Relaxed structures from a DFT study of an O vacancy near the interface of amorphous Al2O3 on amorphous InGaZn4O7

They can include metastable forms and reference structures, such as a clean host or a free molecule. Learned potentials proposed many of the starting structures, and made any amorphous part.

A periodic cell (Al52Ga11In11O154Zn44), relaxed in HSE06:
272
Lattice="11 0 0 0 11 0 0 0 25.5228" pbc="T T T"
Al 3.62 1.338 0.035
Zn 3.564 4.371 0.056
Zn 0.559 1.331 0.208
O 5.51 3.861 0.186
O 8.573 7.771 0.18
Al 10.695 4.581 0.335
Zn 2.25 6.962 0.358
Zn 10.527 7.906 0.448
Zn 5.093 8.639 0.372
Ga 6.65 0.5 0.501
O 7.009 9.732 0.568
In 7.591 5.837 0.676
O 3.203 8.833 0.772
Zn 8.626 2.293 1.436
O 2.998 5.606 1.431
O 6.015 7.208 1.423
O 3.948 1.859 1.693
O 10.44 1.55 1.844
O 6.869 1.359 2.111
O 7.773 3.976 2.071
O 10.871 4.475 2.118
O 0.865 7.601 2.096
In 7.747 8.459 2.112
In 5.72 3.19 2.273
Zn 4.466 6.524 2.377
Zn 1.36 5.705 2.572
O 8.651 6.587 2.552
Zn 2.363 8.902 2.614
Zn 10.735 10.893 2.824
O 9.533 9.363 2.953
O 1.687 10.685 3.027
Ga 3.053 0.957 3.053
Zn 0.338 2.796 3.164
O 4.877 4.875 3.308
Zn 10.49 7.701 3.545
In 8.937 4.825 3.642
O 3.794 7.912 3.618
O 6.951 9.577 3.642
O 4.407 0.012 3.84
O 2.181 2.45 3.802
Zn 6.314 0.631 3.852
O 5.531 2.532 4.374
O 1.955 5.465 4.444
Zn 5.267 8.956 4.448
In 3.437 3.868 4.629
Ga 8.637 10.003 4.597
O 10.207 3.396 4.694
O 10.27 0.154 4.799
Zn 5.75 5.73 4.836
O 0.918 8.373 4.861
O 9.955 6.298 5.017
Zn 2.606 7.316 5.077
O 7.571 5.016 5.28
Zn 0.99 10.311 5.285
O 7.664 0.414 5.364
O 6.345 7.377 5.565
Zn 4.279 0.518 5.717
In 0.383 4.839 5.738
O 8.926 8.617 5.772
Zn 9.411 1.55 5.932
Ga 8.118 6.857 5.908
O 4.636 4.647 6.078
O 2.43 0.259 6.202
In 6.443 3.229 6.183
O 5.048 9.755 6.21
In 10.734 7.939 6.598
O 1.805 3.609 6.684
O 3.256 7.73 6.84
Zn 6.625 10.793 6.92
O 5.384 1.462 7.048
Zn 1.527 1.689 7.021
O 8.175 2.452 7.151
Zn 5.368 8.147 7.247
O 0.548 6.173 7.419
O 0.759 9.51 7.411
Zn 2.836 9.604 7.416
O 10.706 1.496 7.58
O 8.716 6.894 7.724
Zn 4.671 5.138 7.957
O 6.235 4.054 8.187
Zn 2.315 6.812 8.221
O 6.749 9.58 8.422
Zn 9.695 2.865 8.537
Ga 1.946 3.851 8.542
Zn 4.23 1.213 8.599
O 5.589 6.761 8.553
Zn 0.059 10.847 8.604
Zn 6.957 2.378 8.8
Zn 7.29 5.639 8.824
O 2.549 2.142 8.914
O 3.829 10.323 8.948
Zn 10.234 5.734 8.967
O 3.102 5.144 9.1
In 8.323 8.467 9.185
O 8.77 4.468 9.314
O 0.371 4.035 9.424
O 9.479 10.141 9.596
O 2.293 7.764 9.833
O 5.675 1.419 9.957
O 8.539 2.047 10.09
Zn 5.629 10.2 10.051
O 10.368 7.185 10.243
O 1.135 10.971 10.243
O 7.539 7.043 10.449
Zn 5.558 7.287 10.423
Ga 8.467 0.325 10.694
In 2.817 9.616 10.71
In 2.132 1.676 10.986
Ga 1.017 7.284 11.037
Ga 8.41 3.715 11.052
Zn 3.435 5.21 11.144
O 4.708 8.814 11.261
Zn 10.704 9.93 11.297
O 7.146 10.267 11.264
O 6.62 3.852 11.409
Zn 0.394 4.368 11.432
Ga 5.398 2.452 11.453
O 3.694 3.231 11.489
O 3.473 0.326 11.837
O 9.582 4.904 11.842
Zn 8.972 6.906 11.836
O 4.952 6.133 11.929
O 1.646 5.785 11.982
O 1.168 8.853 11.992
O 9.609 0.314 12.121
O 0.609 2.56 12.077
O 9.372 8.669 12.62
Zn 6.407 5.253 12.832
Ga 10.133 1.801 12.984
Zn 4.684 7.803 12.995
Zn 7.736 9.621 12.996
O 5.706 1.545 13.113
O 8.562 2.773 13.1
Al 4.12 0.638 13.439
Zn 3.43 3.832 13.539
O 8.031 6.164 13.633
Zn 0.024 8.708 13.633
Zn 9.413 4.788 13.825
O 2.969 7.514 13.921
Al 1.878 6.065 14.04
O 3.168 1.92 14.064
O 0.217 6.866 14.133
O 6.321 8.283 14.128
Ga 7.046 2.423 14.162
Zn 1.385 2.534 14.323
O 0.021 1.176 14.404
O 6.322 4.098 14.4
O 4.194 10.056 14.383
O 10.979 3.982 14.467
O 7.21 10.607 14.628
O 1.249 9.697 14.844
Al 7.588 7.27 14.961
Al 2.834 8.928 14.95
Al 5.78 9.729 15.253
Al 0.334 0.008 15.609
O 7.805 1.873 15.829
O 9.085 7.852 15.806
O 1.474 5.793 15.926
Al 10.897 6.869 15.88
Al 8.101 0.164 16.005
O 9.689 10.435 16.024
Al 5.982 4.709 16.051
O 4.337 5.602 16.065
O 1.922 3.206 16.182
Al 0.352 4.299 16.173
O 4.85 3.17 16.329
O 6.856 6.333 16.258
Al 3.372 4.143 16.419
O 9.97 5.514 16.524
O 5.333 0.117 16.59
O 3.138 8.31 16.578
O 6.364 8.864 16.715
O 0.3 8.214 17.044
Al 9.711 8.982 17.003
O 0.931 0.582 17.06
O 7.428 4.088 17.067
Al 4.839 1.684 17.241
O 10.785 3.135 17.344
Al 3.528 6.462 17.47
Al 1.448 2.132 17.572
Al 7.76 2.426 17.568
Al 8.551 5.342 17.557
O 7.698 0.014 17.757
Al 6.442 7.432 17.818
Al 1.883 8.607 17.82
O 3.242 1.544 17.947
Al 6.072 10.195 17.993
O 3.122 4.722 18.06
O 6.17 2.237 18.375
O 5.034 6.563 18.471
O 7.79 6.576 18.592
O 2.397 7.169 18.638
O 9.023 1.913 18.747
O 9.462 9.434 18.689
O 2.167 10.001 18.823
Al 10.37 3.168 19.076
O 9.203 4.562 19.091
O 6.022 8.801 19.112
Al 8.996 0.173 19.204
Al 3.249 0.338 19.22
O 1.32 2.851 19.214
O 5.029 0.087 19.311
Al 2.567 4.143 19.635
Al 5.761 3.106 19.827
O 6.476 4.694 20.089
O 1.132 5.292 20.095
Al 5.206 5.93 20.117
Al 9.984 8.498 20.076
O 4.007 3.094 20.195
Al 8.218 5.603 20.16
O 0.71 8.396 20.17
O 10.664 0.259 20.265
Al 2.001 6.949 20.349
Al 1.164 10.127 20.429
O 9.346 6.98 20.48
O 7.789 10.936 20.532
Al 5.048 8.636 20.587
O 3.589 5.556 20.675
Al 6.092 0.335 20.801
O 2.448 0.36 20.799
O 10.48 3.046 20.945
O 3.323 8.318 20.982
O 5.945 2.038 21.216
O 5.857 7.155 21.221
Al 0.558 4.351 21.435
O 9.468 9.187 21.63
Al 10.752 1.444 21.66
O 5.343 9.986 21.657
Al 4.302 2.6 21.914
O 8.38 5.535 22.032
O 2.183 3.778 22.05
O 1.844 6.635 22.152
Al 9.022 7.292 22.198
Al 8.414 10.522 22.219
O 0.925 10.072 22.369
O 9.251 1.146 22.539
Al 3.286 5.325 22.536
Al 2.344 0.3 22.582
O 3.962 1.116 22.79
Al 2.986 8.053 22.754
O 1.079 1.623 22.911
O 4.723 4.065 22.86
O 6.868 0.299 23.043
O 10.787 4.807 22.978
O 7.639 7.903 23.044
Al 5.979 7.206 23.112
O 4.216 6.812 23.185
O 10.442 7.496 23.261
O 7.56 3.374 23.424
Al 8.957 4.579 23.355
Al 10.616 9.305 23.388
Al 5.088 10.558 23.385
O 3.26 9.827 23.476
Al 7.912 1.655 23.57
Al 0.819 6.356 23.658
Al 1.644 3.262 23.772
O 8.977 9.947 23.885
Al 6.051 4.207 24.039
O 2.278 5.084 24.103
O 5.755 8.862 24.089
O 6.538 5.867 24.245
O 1.938 7.862 24.22
Al 7.712 8.897 24.553
O 3.016 2.725 24.755
Al 2.123 9.561 25
O 5.051 0.404 25.087
O 0.395 3.154 25.1
O 9.08 4.742 25.133
O 0.303 9.529 25.091
O 8.032 1.474 25.291
O 0.345 6.151 25.423
O 2.175 0.314 25.48

A periodic cell (Al52Ga11In11O154Zn44), relaxed in HSE06:
272
Lattice="11 0 0 0 11 0 0 0 25.5228" pbc="T T T"
Al 3.627 1.347 0.026
Zn 3.564 4.383 0.036
Zn 0.564 1.337 0.196
O 5.512 3.873 0.165
O 8.572 7.765 0.175
Al 10.702 4.581 0.324
Zn 2.247 6.98 0.364
Zn 10.528 7.904 0.422
Zn 5.096 8.64 0.368
Ga 6.654 0.503 0.496
O 7.016 9.735 0.568
In 7.589 5.834 0.667
O 3.207 8.843 0.77
Zn 8.627 2.301 1.418
O 2.999 5.611 1.419
O 6.019 7.208 1.418
O 3.952 1.866 1.685
O 10.438 1.555 1.832
O 6.872 1.368 2.102
O 7.772 3.985 2.059
O 10.874 4.478 2.107
O 0.868 7.604 2.087
In 7.748 8.46 2.111
In 5.72 3.198 2.257
Zn 4.464 6.53 2.368
Zn 1.362 5.704 2.563
O 8.661 6.594 2.552
Zn 2.359 8.912 2.61
Zn 10.725 10.902 2.822
Ga 3.048 0.965 3.039
O 9.529 9.369 2.958
O 1.679 10.694 3.021
Zn 0.334 2.801 3.155
O 4.878 4.881 3.296
Zn 10.486 7.7 3.529
In 8.934 4.829 3.638
O 3.789 7.917 3.611
O 6.947 9.583 3.637
O 4.4 0.021 3.83
Zn 6.307 0.643 3.844
O 2.179 2.456 3.791
O 5.531 2.544 4.362
O 1.954 5.467 4.438
Zn 5.264 8.961 4.438
In 3.442 3.869 4.613
Ga 8.628 10.006 4.601
O 10.206 3.407 4.684
O 10.259 0.162 4.802
Zn 5.749 5.732 4.828
O 0.912 8.379 4.853
O 9.953 6.309 5.021
Zn 2.601 7.321 5.069
O 7.568 5.02 5.275
Zn 0.978 10.314 5.28
O 7.653 0.422 5.36
O 6.338 7.381 5.558
Zn 4.254 0.519 5.705
In 0.382 4.841 5.734
O 8.911 8.627 5.788
Zn 9.398 1.546 5.948
Ga 8.11 6.858 5.907
O 4.63 4.651 6.069
O 2.409 0.265 6.204
In 6.434 3.228 6.185
O 5.031 9.761 6.197
In 10.73 7.935 6.587
O 1.794 3.607 6.69
O 3.24 7.735 6.839
Zn 6.597 10.819 6.909
O 5.352 1.475 7.032
Zn 1.506 1.69 7.028
O 8.163 2.458 7.157
Zn 5.343 8.153 7.233
O 0.543 6.17 7.421
O 0.747 9.504 7.416
Zn 2.82 9.612 7.42
O 10.69 1.496 7.598
O 8.71 6.888 7.724
Zn 4.666 5.149 7.945
O 6.229 4.063 8.183
Zn 2.306 6.817 8.225
O 6.718 9.619 8.415
Ga 1.94 3.857 8.542
O 5.579 6.771 8.537
Zn 4.216 1.221 8.595
Zn 9.675 2.865 8.563
Zn 0.043 10.838 8.613
Zn 6.96 2.407 8.832
O 2.538 2.151 8.932
Zn 7.285 5.627 8.854
O 3.81 10.335 8.945
Zn 10.213 5.728 8.963
O 3.102 5.144 9.102
In 8.291 8.499 9.123
O 0.372 4.037 9.436
O 8.764 4.462 9.371
O 9.476 10.125 9.608
O 2.323 7.752 9.849
O 5.653 1.434 9.96
O 8.531 2.041 10.094
Zn 5.638 10.241 10.065
O 10.4 7.161 10.249
O 1.127 10.961 10.249
O 7.519 7.082 10.404
Zn 5.527 7.308 10.397
Ga 8.497 0.331 10.728
In 2.81 9.627 10.713
In 2.099 1.683 10.989
Ga 1.041 7.272 11.042
Ga 8.402 3.684 11.145
Zn 3.461 5.197 11.137
O 4.712 8.851 11.239
Zn 10.709 9.899 11.322
O 7.157 10.29 11.284
O 6.588 3.891 11.376
Zn 0.371 4.386 11.414
Ga 5.394 2.469 11.458
O 3.686 3.242 11.542
Zn 8.937 6.951 11.752
O 3.431 0.347 11.854
O 9.577 4.946 11.869
O 4.947 6.16 11.921
O 1.669 5.776 12.018
O 1.165 8.821 12.019
O 9.679 0.324 12.118
O 0.618 2.6 12.123
O 9.38 8.658 12.624
Zn 6.42 5.278 12.828
O 8.466 2.674 12.95
Ga 10.101 1.837 13.014
Zn 4.709 7.849 12.97
Zn 7.725 9.609 13.011
O 5.658 1.574 13.123
Al 4.085 0.668 13.45
Zn 3.539 3.782 13.603
O 7.989 6.261 13.619
Zn 10.997 8.625 13.673
Zn 9.635 5.269 13.825
O 2.985 7.567 13.871
Al 2.008 6.068 13.984
O 3.12 1.906 14.143
Ga 7.04 2.45 14.15
O 6.283 8.35 14.095
Zn 1.365 2.63 14.244
O 0.239 6.759 14.22
O 0.013 1.243 14.435
O 6.236 4.101 14.372
O 4.171 10.102 14.38
O 10.768 3.92 14.465
O 7.216 10.62 14.624
O 1.223 9.688 14.806
Al 2.833 8.966 14.924
Al 7.504 7.328 14.975
Al 5.755 9.793 15.249
Al 0.321 0.006 15.568
O 7.802 1.88 15.794
O 1.787 5.8 15.861
O 8.935 7.875 15.863
Al 8.108 0.169 16.005
Al 5.893 4.75 16.035
O 4.315 5.685 16.028
Al 0.257 6.721 16.015
O 9.704 10.422 16.005
Al 10.917 3.938 16.188
O 6.746 6.387 16.228
O 1.614 3.23 16.28
O 4.64 3.272 16.277
Al 3.101 4.345 16.28
O 5.356 0.191 16.571
O 3.127 8.381 16.557
O 10.147 5.523 16.658
O 6.246 8.886 16.698
O 0.948 0.552 17.027
O 7.438 4.189 16.975
O 0.336 8.193 17.026
Al 9.709 8.943 16.974
Al 4.902 1.797 17.166
O 9.935 2.99 17.232
Al 3.547 6.502 17.447
Al 8.026 2.585 17.492
Al 1.663 1.981 17.561
Al 8.592 5.372 17.572
O 7.738 10.922 17.741
Al 6.426 7.445 17.782
Al 1.908 8.657 17.82
O 3.325 1.522 17.972
O 3.073 4.764 18.005
Al 6.076 10.218 17.976
O 6.25 2.33 18.246
O 5.031 6.573 18.47
O 7.791 6.597 18.57
O 2.406 7.201 18.616
O 9.525 9.412 18.68
O 2.214 10.034 18.833
O 1.133 2.937 18.941
O 8.874 1.861 18.992
Al 10.236 3.079 19.09
O 9.171 4.562 19.128
O 6.025 8.809 19.097
Al 8.952 0.11 19.213
O 5.104 0.114 19.328
Al 3.348 0.314 19.26
Al 2.536 4.185 19.555
Al 5.785 3.098 19.736
O 3.987 3.106 20.126
O 6.468 4.697 20.075
O 1.138 5.3 20.078
Al 5.203 5.928 20.101
Al 10.022 8.496 20.08
Al 8.184 5.628 20.163
O 0.747 8.404 20.161
O 10.697 0.242 20.272
Al 2.032 6.961 20.334
Al 1.192 10.139 20.432
O 9.343 6.991 20.478
O 3.579 5.571 20.648
Al 5.075 8.632 20.575
O 7.79 10.824 20.559
Al 6.131 0.331 20.848
O 2.472 0.396 20.795
O 10.538 3.023 20.932
O 3.342 8.323 20.971
O 5.947 2.055 21.155
O 5.874 7.147 21.208
Al 0.556 4.368 21.422
Al 10.76 1.425 21.661
O 9.532 9.183 21.653
O 5.33 9.979 21.661
Al 4.313 2.614 21.855
O 2.179 3.775 22.023
O 8.373 5.551 22.034
O 1.849 6.643 22.138
Al 9.036 7.294 22.2
Al 8.431 10.495 22.229
O 0.967 10.066 22.369
O 9.256 1.134 22.531
Al 3.288 5.328 22.51
Al 2.368 0.314 22.583
Al 2.997 8.061 22.743
O 3.984 1.138 22.768
O 4.726 4.072 22.823
O 1.088 1.616 22.914
O 6.863 0.315 23.005
O 10.782 4.816 22.961
O 7.646 7.927 23.023
Al 5.989 7.209 23.096
O 4.225 6.815 23.166
Al 8.956 4.588 23.348
O 10.449 7.489 23.274
O 7.563 3.378 23.407
Al 10.632 9.303 23.372
Al 5.089 10.56 23.381
O 3.278 9.839 23.477
Al 7.916 1.659 23.552
Al 0.834 6.355 23.65
Al 1.653 3.259 23.753
O 8.983 9.946 23.894
Al 6.049 4.212 24.013
O 2.282 5.082 24.078
O 5.766 8.863 24.089
O 6.547 5.872 24.227
O 1.955 7.865 24.213
Al 7.714 8.895 24.553
O 3.022 2.731 24.744
Al 2.131 9.568 24.991
O 5.058 0.41 25.078
O 0.401 3.157 25.084
O 9.085 4.744 25.127
O 0.312 9.53 25.079
O 8.03 1.476 25.274
O 0.358 6.15 25.415
O 2.182 0.321 25.475

A periodic cell (Al52Ga11In11O155Zn44), relaxed in r2SCAN:
273
Lattice="11 0 0 0 11 0 0 0 25.5228" pbc="T T T"
O 2.16 0.318 0.018
Al 3.602 1.351 0.067
Zn 3.552 4.381 0.064
Zn 0.541 1.33 0.228
O 5.496 3.863 0.186
O 8.562 7.77 0.188
Al 10.666 4.583 0.362
Zn 2.248 6.948 0.366
Zn 5.079 8.639 0.392
Ga 6.632 0.506 0.52
Zn 10.515 7.909 0.474
O 6.995 9.736 0.588
In 7.563 5.827 0.674
O 3.196 8.835 0.799
Zn 8.614 2.299 1.447
O 6.005 7.204 1.442
O 2.987 5.599 1.455
O 3.944 1.868 1.724
O 10.419 1.554 1.861
O 6.865 1.363 2.133
O 7.758 3.982 2.077
O 0.862 7.601 2.106
In 7.744 8.459 2.131
O 10.846 4.474 2.152
In 5.696 3.193 2.29
Zn 4.46 6.517 2.397
Zn 1.349 5.703 2.596
O 8.684 6.599 2.574
Zn 2.361 8.887 2.642
Zn 10.731 10.893 2.825
O 9.542 9.364 2.969
Ga 3.05 0.946 3.076
O 1.679 10.67 3.062
Zn 0.338 2.779 3.181
O 4.871 4.878 3.343
Zn 10.484 7.684 3.553
O 3.797 7.905 3.639
In 8.946 4.819 3.65
O 6.953 9.579 3.672
O 2.162 2.428 3.827
O 4.411 10.976 3.835
Zn 6.32 0.615 3.863
O 5.487 2.508 4.402
O 1.954 5.459 4.459
Zn 5.263 8.953 4.463
Ga 8.655 10.013 4.618
O 10.207 3.365 4.722
In 3.431 3.841 4.689
O 10.296 0.159 4.814
Zn 5.742 5.754 4.853
O 0.933 8.368 4.865
O 9.96 6.299 5.05
Zn 2.614 7.292 5.096
Zn 1.034 10.314 5.249
O 7.568 5.014 5.288
O 7.677 0.435 5.37
O 6.364 7.384 5.592
Zn 4.329 0.54 5.706
In 0.386 4.821 5.766
O 8.936 8.635 5.808
Zn 9.454 1.576 5.921
Ga 8.14 6.86 5.932
O 4.656 4.661 6.117
O 2.476 0.248 6.188
In 6.468 3.242 6.188
O 5.067 9.757 6.231
In 10.765 7.949 6.622
O 1.86 3.581 6.664
O 3.288 7.715 6.849
Zn 6.668 10.782 6.929
O 5.435 1.455 7.05
Zn 1.553 1.654 7.021
O 8.232 2.479 7.144
Zn 5.394 8.149 7.272
O 0.601 6.166 7.439
O 0.807 9.514 7.448
Zn 2.879 9.599 7.397
O 10.742 1.49 7.595
O 8.763 6.891 7.75
Zn 4.701 5.115 8.002
O 6.272 4.037 8.221
Zn 2.375 6.788 8.241
O 6.796 9.582 8.438
Zn 9.739 2.875 8.541
Ga 2.004 3.833 8.526
Zn 4.271 1.178 8.576
O 5.612 6.753 8.568
Zn 0.085 10.848 8.636
Zn 7.031 2.345 8.779
O 2.61 2.125 8.903
Zn 7.318 5.629 8.863
Zn 10.262 5.732 8.946
O 3.894 10.288 8.933
O 3.136 5.118 9.154
In 8.398 8.495 9.209
O 8.815 4.475 9.335
O 0.412 4.008 9.395
O 9.548 10.164 9.697
O 5.731 1.386 9.92
O 2.362 7.725 9.866
O 8.585 2.05 10.083
Zn 5.712 10.203 10.069
O 10.42 7.178 10.236
O 1.21 10.981 10.25
Zn 5.547 7.277 10.427
O 7.547 7.061 10.459
In 2.871 9.6 10.69
Ga 8.573 0.376 10.827
In 2.207 1.694 10.989
Ga 8.464 3.692 11.094
Ga 1.06 7.279 11.054
Zn 3.464 5.106 11.245
O 4.774 8.822 11.291
O 7.189 10.349 11.337
Ga 5.47 2.456 11.376
O 6.648 3.896 11.358
Zn 0.426 4.376 11.359
Zn 10.822 10.057 11.412
O 3.774 3.186 11.563
O 3.548 0.303 11.804
O 9.637 4.948 11.829
Zn 9.008 6.941 11.78
O 1.68 5.765 12.022
O 4.943 6.126 11.958
O 1.201 8.838 12.028
O 0.779 2.655 12.139
O 9.775 0.465 12.2
O 9.375 8.681 12.63
Zn 6.485 5.306 12.758
O 8.544 2.738 12.956
Zn 4.676 7.793 13.02
Zn 7.707 9.563 13.019
O 5.731 1.589 13.095
Ga 10.26 2.009 13.157
Al 4.203 0.49 13.403
O 8.026 6.19 13.615
Zn 0.003 8.651 13.65
Zn 9.613 5.113 13.809
Zn 4.323 3.296 13.922
O 2.936 7.451 13.92
Al 1.872 6.002 13.985
Ga 7.143 2.444 14.104
O 0.14 6.745 14.117
O 6.335 8.262 14.138
Zn 1.66 2.623 14.188
O 2.813 4.48 14.192
O 3.323 1.653 14.274
O 6.19 4.075 14.326
O 4.214 9.915 14.324
O 0.298 1.17 14.358
O 10.747 3.75 14.395
O 7.165 10.61 14.612
Al 2.823 8.861 14.95
O 1.224 9.597 14.867
Al 7.595 7.264 14.97
Al 5.764 9.706 15.266
Al 0.374 10.993 15.578
O 7.842 1.894 15.763
O 9.099 7.835 15.8
O 1.375 5.662 15.908
Al 10.881 6.785 15.921
O 9.688 10.427 15.937
Al 8.11 0.173 15.95
O 4.33 5.741 16.049
Al 0.17 4.105 16.096
Al 3.056 4.393 16.134
Al 5.872 4.743 16.058
O 1.777 3.139 16.167
O 4.63 3.268 16.156
O 6.894 6.307 16.269
O 9.867 5.423 16.431
O 5.25 0.13 16.547
O 3.13 8.309 16.593
O 6.361 8.881 16.728
O 7.307 4.051 17.041
Al 9.735 8.996 16.97
O 0.847 0.47 17.119
Al 4.666 1.752 17.062
O 0.289 8.15 17.065
O 10.604 2.982 17.298
Al 1.367 2.062 17.538
Al 7.663 2.374 17.547
Al 8.43 5.338 17.486
Al 3.573 6.492 17.514
O 7.653 0.091 17.701
Al 1.871 8.61 17.836
O 3.156 1.526 17.91
O 3.053 4.766 17.931
Al 6.439 7.479 17.863
Al 6.016 10.258 17.985
O 6 2.258 18.241
O 5.057 6.566 18.505
O 7.777 6.592 18.59
O 2.417 7.19 18.664
O 9.418 9.452 18.652
O 8.877 1.942 18.825
O 2.176 9.995 18.845
Al 10.282 3.154 19.048
O 9.167 4.576 19.024
O 1.233 2.894 19.128
O 5.999 8.84 19.113
Al 8.953 0.189 19.208
Al 3.229 0.361 19.217
O 4.995 0.096 19.33
Al 2.507 4.169 19.493
Al 5.675 3.101 19.744
Al 9.951 8.502 20.046
O 3.921 3.123 20.128
O 6.451 4.669 20.062
O 1.126 5.301 20.09
Al 8.216 5.594 20.136
Al 5.204 5.922 20.149
O 0.679 8.406 20.149
O 10.626 0.271 20.251
Al 1.994 6.959 20.363
Al 1.14 10.136 20.421
O 9.345 6.971 20.468
O 7.739 10.927 20.523
Al 5.018 8.652 20.591
O 3.57 5.585 20.672
O 2.399 0.407 20.793
Al 6.048 0.351 20.825
O 10.457 3.053 20.93
O 3.29 8.343 21.003
O 5.865 2.063 21.159
O 5.844 7.173 21.229
Al 0.563 4.336 21.424
O 9.43 9.187 21.608
Al 10.717 1.453 21.657
O 5.307 9.99 21.677
Al 4.209 2.639 21.87
O 8.363 5.532 22.02
O 2.183 3.756 22.076
O 1.819 6.645 22.166
Al 9.003 7.296 22.186
Al 8.378 10.521 22.209
O 0.9 10.07 22.362
O 9.217 1.148 22.528
Al 3.269 5.338 22.538
Al 2.314 0.316 22.581
O 3.927 1.143 22.779
O 4.699 4.083 22.838
Al 2.957 8.072 22.774
O 1.035 1.625 22.933
O 6.829 0.326 23.029
O 10.784 4.798 22.974
Al 5.956 7.22 23.121
O 7.624 7.903 23.052
O 4.192 6.831 23.196
Al 8.946 4.574 23.344
O 10.418 7.503 23.265
O 7.537 3.378 23.416
Al 10.594 9.314 23.399
Al 5.057 10.579 23.398
O 3.228 9.851 23.501
Al 7.891 1.661 23.576
Al 0.792 6.36 23.67
Al 1.617 3.267 23.795
O 8.949 9.956 23.881
Al 6.024 4.207 24.024
O 2.261 5.095 24.119
O 5.738 8.876 24.107
O 6.509 5.871 24.243
O 1.913 7.871 24.248
Al 7.695 8.898 24.564
O 2.995 2.732 24.776
Al 2.104 9.571 25.036
O 5.032 0.422 25.099
O 0.373 3.155 25.13
O 9.062 4.739 25.13
O 0.277 9.546 25.108
O 8.019 1.476 25.301
O 0.321 6.152 25.44
